Relaxed structures from a DFT study of a free-standing (100) film of 8 cation layers cut from tetragonal (P42/nmc) HfO2; indexed on a 3.6 × 3.6 × 5.2 Å cell, with 3 HF taken up on each face per 37 Å² cell

They can include metastable forms, forms that only their symmetry keeps from distorting, and reference structures, such as a clean host or a free molecule. Many lattices were held, and may come from another functional. Learned potentials proposed many of the starting structures, and made any amorphous part.

A film (6 F, 6 H, 16 Hf and 32 O atoms), relaxed in r2SCAN+rVV10:
60
Lattice="5.1571 0 0 0 7.1306 0 0 0 30.6" pbc="T T F"
H 1.354 1.211 6.988
H 0.156 0.192 7.293
O 1.13 0.326 7.328
F 2.255 3.035 7.34
F 3.678 0.334 7.601
H 4.418 1.889 8.195
O 4.392 2.416 9.003
O 1.249 5.235 8.965
Hf 2.414 6.848 9.046
O 3.75 5.28 9.115
Hf 2.53 3.641 9.182
F 1.773 1.706 9.464
O 3.599 0.19 10.699
Hf 5.055 5.281 10.661
O 1.005 7.018 10.791
Hf 5.118 1.757 10.916
O 1.082 3.595 10.868
O 3.662 3.507 10.98
O 1.49 1.738 12.538
O 4.182 5.515 12.538
Hf 2.628 7.105 12.604
O 4.091 1.709 12.682
Hf 2.509 3.523 12.662
O 1.612 5.341 12.755
O 1.049 0.027 14.441
O 1.022 3.518 14.384
O 3.635 3.602 14.379
Hf 0.012 5.372 14.355
O 3.599 7.111 14.43
Hf 5.138 1.743 14.452
Hf 2.595 3.603 16.146
O 4.098 1.743 16.218
O 1.554 1.827 16.214
O 1.527 5.319 16.156
O 4.134 5.366 16.168
Hf 2.564 7.104 16.242
O 0.964 0.005 17.843
Hf 0.067 1.822 17.935
O 3.642 3.637 17.916
Hf 5.104 5.371 17.994
O 1.086 3.608 18.059
O 3.552 6.961 18.059
O 4.07 1.839 19.617
O 1.494 1.751 19.73
Hf 2.615 3.589 19.682
O 1.572 5.458 19.807
Hf 2.677 0.066 19.935
O 4.134 5.154 19.898
F 0.805 3.64 21.137
Hf 0.045 1.705 21.416
O 3.982 0.066 21.481
O 1.326 0.111 21.631
O 3.341 2.929 21.595
Hf 0.162 5.629 21.551
H 3.314 3.456 22.403
F 4.053 5.012 22.995
F 0.319 2.31 23.258
O 1.445 5.022 23.271
H 2.418 5.156 23.305
H 1.221 4.139 23.612

A film (6 F, 6 H, 16 Hf and 32 O atoms), relaxed in r2SCAN+rVV10:
60
Lattice="5.1571 0 0 0 7.1306 0 0 0 31" pbc="T T F"
H 1.501 4.7 7.022
O 1.185 3.824 7.307
H 0.204 3.897 7.413
F 2.374 6.693 7.477
F 3.764 3.853 7.807
H 4.368 1.514 8.169
O 3.802 1.52 8.95
O 1.216 1.601 9.138
Hf 2.374 3.29 9.126
Hf 2.357 7.04 9.409
F 4.213 5.944 9.493
O 1.649 5.154 9.573
O 3.795 3.525 10.669
Hf 4.99 1.641 10.823
O 1.234 3.215 11.024
Hf 0.167 5.025 11.048
O 3.289 0.535 11.169
O 0.862 7.032 11.151
Hf 2.751 3.406 12.631
O 3.958 5.366 12.592
O 4.483 2.215 12.769
O 1.386 5.061 12.756
Hf 2.384 6.93 12.895
O 1.824 1.755 13.194
O 0.924 6.942 14.396
Hf 4.914 5.282 14.508
O 3.57 7.082 14.546
Hf 0.172 1.714 14.612
O 3.348 3.8 14.556
O 0.771 3.642 14.963
O 1.805 1.722 16.029
O 4.391 1.541 16.439
Hf 2.396 3.659 16.377
Hf 2.806 0.083 16.501
O 4.127 5.383 16.466
O 1.611 5.561 16.561
O 0.751 3.61 17.804
Hf 0.183 5.562 18.098
O 1.192 0.296 18.237
O 3.246 3.136 18.22
Hf 4.98 1.954 18.359
O 3.775 7.122 18.409
O 4.438 4.822 19.823
O 1.709 5.458 19.839
Hf 2.406 0.333 19.95
O 1.337 2.14 19.968
Hf 2.738 3.715 20.165
O 3.934 1.834 20.325
O 0.923 0.203 21.424
F 3.515 6.544 21.503
Hf 0.214 5.447 21.584
Hf 0.198 2.069 21.867
O 1.355 3.757 21.851
O 3.925 3.836 22.041
H 3.36 3.844 22.823
F 3.973 1.505 23.194
F 0.194 5.786 23.517
H 2.376 1.469 23.579
O 1.395 1.544 23.684
H 1.079 0.672 23.978

A film (6 F, 6 H, 16 Hf and 32 O atoms), relaxed in r2SCAN+rVV10:
60
Lattice="5.1571 0 0 0 7.1306 0 0 0 30.6" pbc="T T F"
H 3.132 1.28 7.021
O 3.391 0.384 7.321
F 2.442 2.981 7.311
H 4.379 0.302 7.356
F 0.795 0.348 7.784
H 4.939 2.116 8.222
O 4.486 2.425 9.014
O 1.204 5.142 8.967
O 3.701 5.326 9.024
Hf 2.266 6.836 9.054
Hf 2.549 3.645 9.16
F 1.837 1.737 9.545
Hf 4.982 5.275 10.614
O 3.584 0.157 10.678
O 0.984 6.984 10.771
Hf 5.133 1.755 10.928
O 3.627 3.533 10.942
O 1.048 3.615 10.942
O 1.486 1.695 12.519
O 4.234 5.526 12.529
Hf 2.658 7.09 12.598
O 4.077 1.739 12.668
Hf 2.482 3.5 12.662
O 1.668 5.352 12.835
O 1.022 3.49 14.356
O 3.637 3.605 14.376
Hf 0.033 5.366 14.363
O 3.601 7.121 14.426
O 1.039 0.044 14.487
Hf 5.112 1.737 14.462
Hf 2.609 3.611 16.14
O 1.524 5.303 16.114
O 4.084 1.742 16.225
O 1.542 1.858 16.244
O 4.119 5.357 16.175
Hf 2.531 7.112 16.238
O 0.896 7.126 17.766
Hf 0.083 1.847 17.939
O 3.645 3.608 17.933
Hf 5.064 5.388 18.002
O 1.079 3.652 18.082
O 3.487 6.951 18.072
O 1.518 1.732 19.659
O 4.096 1.814 19.659
Hf 2.59 3.592 19.674
O 1.582 5.494 19.83
O 4.139 5.19 19.923
Hf 2.741 0.072 19.987
F 0.729 3.61 21.055
Hf 0.017 1.702 21.441
Hf 0.3 5.642 21.547
O 4.022 0.021 21.577
O 1.362 0.205 21.634
O 3.237 2.922 21.587
H 2.784 3.23 22.379
F 1.771 4.999 22.817
H 3.344 5.045 23.244
F 0.124 2.367 23.29
O 4.332 4.962 23.279
H 4.59 4.067 23.579

A film (6 F, 6 H, 16 Hf and 32 O atoms), relaxed in r2SCAN+rVV10:
60
Lattice="5.1571 0 0 0 7.1306 0 0 0 30.6" pbc="T T F"
H 1.517 4.744 7.006
O 1.198 3.872 7.3
H 0.218 3.951 7.405
F 2.411 6.725 7.446
F 3.775 3.899 7.782
H 4.383 1.572 8.122
O 3.835 1.567 8.916
O 1.257 1.646 9.115
Hf 2.399 3.345 9.119
Hf 2.389 7.074 9.378
F 4.251 5.968 9.472
O 1.676 5.2 9.567
O 3.81 3.575 10.667
Hf 5.025 1.68 10.765
O 1.245 3.265 11.019
O 3.336 0.546 11.123
Hf 0.188 5.082 11.062
O 0.902 7.079 11.127
Hf 2.786 3.461 12.64
O 4.049 5.4 12.647
O 4.486 2.206 12.701
O 1.476 5.11 12.759
Hf 2.441 6.999 12.865
O 1.848 1.81 13.174
O 0.875 7.044 14.249
O 3.566 0.116 14.542
Hf 0.022 1.716 14.529
O 3.527 3.735 14.572
Hf 5.142 5.257 14.577
O 0.893 3.495 14.858
O 1.781 5.417 16
O 1.506 1.554 16.346
Hf 2.429 3.492 16.301
O 4.061 1.846 16.424
O 4.389 5.651 16.422
Hf 2.779 7.056 16.444
O 0.764 3.543 17.746
Hf 0.165 1.607 18.025
O 3.251 4.042 18.17
O 1.188 6.878 18.176
O 3.772 0.062 18.349
Hf 4.991 5.211 18.316
O 1.725 1.726 19.69
O 4.435 2.338 19.777
O 1.361 5.035 19.938
Hf 2.413 6.862 19.882
Hf 2.749 3.456 20.102
O 3.957 5.362 20.274
O 0.879 7.007 21.321
F 3.426 0.684 21.46
Hf 0.166 1.722 21.516
O 1.364 3.312 21.747
Hf 0.308 5.085 21.814
O 3.943 3.463 22.025
H 3.338 3.395 22.776
F 1.707 5.428 23.212
F 5.032 1.338 23.445
H 3.223 5.85 23.367
O 4.211 5.938 23.367
H 4.452 6.868 23.594

A film (6 F, 6 H, 16 Hf and 32 O atoms), relaxed in r2SCAN+rVV10:
60
Lattice="5.1571 0 0 0 7.1306 0 0 0 30.8" pbc="T T F"
H 1.71 5.583 7.009
F 2.335 3.808 7.337
O 1.445 6.482 7.281
H 0.458 6.462 7.38
F 4.018 6.62 7.516
H 0.895 1.716 7.884
O 1.398 1.632 8.704
F 4.638 4.326 8.885
Hf 2.776 7.067 8.994
O 3.895 1.716 9.164
Hf 2.756 3.393 9.202
O 2.011 5.275 9.63
O 4.473 6.678 10.233
Hf 0.117 1.526 10.642
O 1.443 3.142 10.837
Hf 0.273 5.025 10.822
O 1.874 0.397 10.919
O 4.037 3.468 11.086
O 4.473 1.152 12.439
O 1.537 5.245 12.409
Hf 2.756 3.634 12.705
Hf 2.736 7.078 12.73
O 4.089 5.476 12.763
O 1.909 1.844 13.133
O 4.211 3.34 14.139
Hf 0.241 1.697 14.306
O 1.415 6.858 14.321
O 1.508 3.819 14.624
Hf 0.015 5.288 14.558
O 3.974 0.18 14.726
O 3.763 5.162 16.075
Hf 2.565 0.054 16.243
O 1.072 1.523 16.177
Hf 2.339 3.645 16.494
O 1.165 5.614 16.48
O 3.526 2.002 16.663
O 0.671 3.499 17.667
O 3.648 6.997 18.039
Hf 4.982 1.708 18.095
Hf 5.002 5.395 18.071
O 1.044 0.097 18.392
O 3.265 4.19 18.362
O 3.701 1.874 19.715
O 0.707 4.945 19.882
Hf 2.308 0.318 19.979
O 1.139 2.2 19.964
Hf 2.464 3.816 20.159
O 3.266 5.795 20.568
O 0.571 0.067 21.171
Hf 4.983 1.949 21.599
O 3.844 3.626 21.637
Hf 4.963 5.406 21.806
F 3.1 1.016 21.916
O 1.184 3.71 22.097
H 1.687 3.626 22.917
F 3.722 5.852 23.285
H 2.124 6.012 23.421
F 0.247 1.534 23.464
O 1.138 5.992 23.519
H 0.873 6.891 23.791
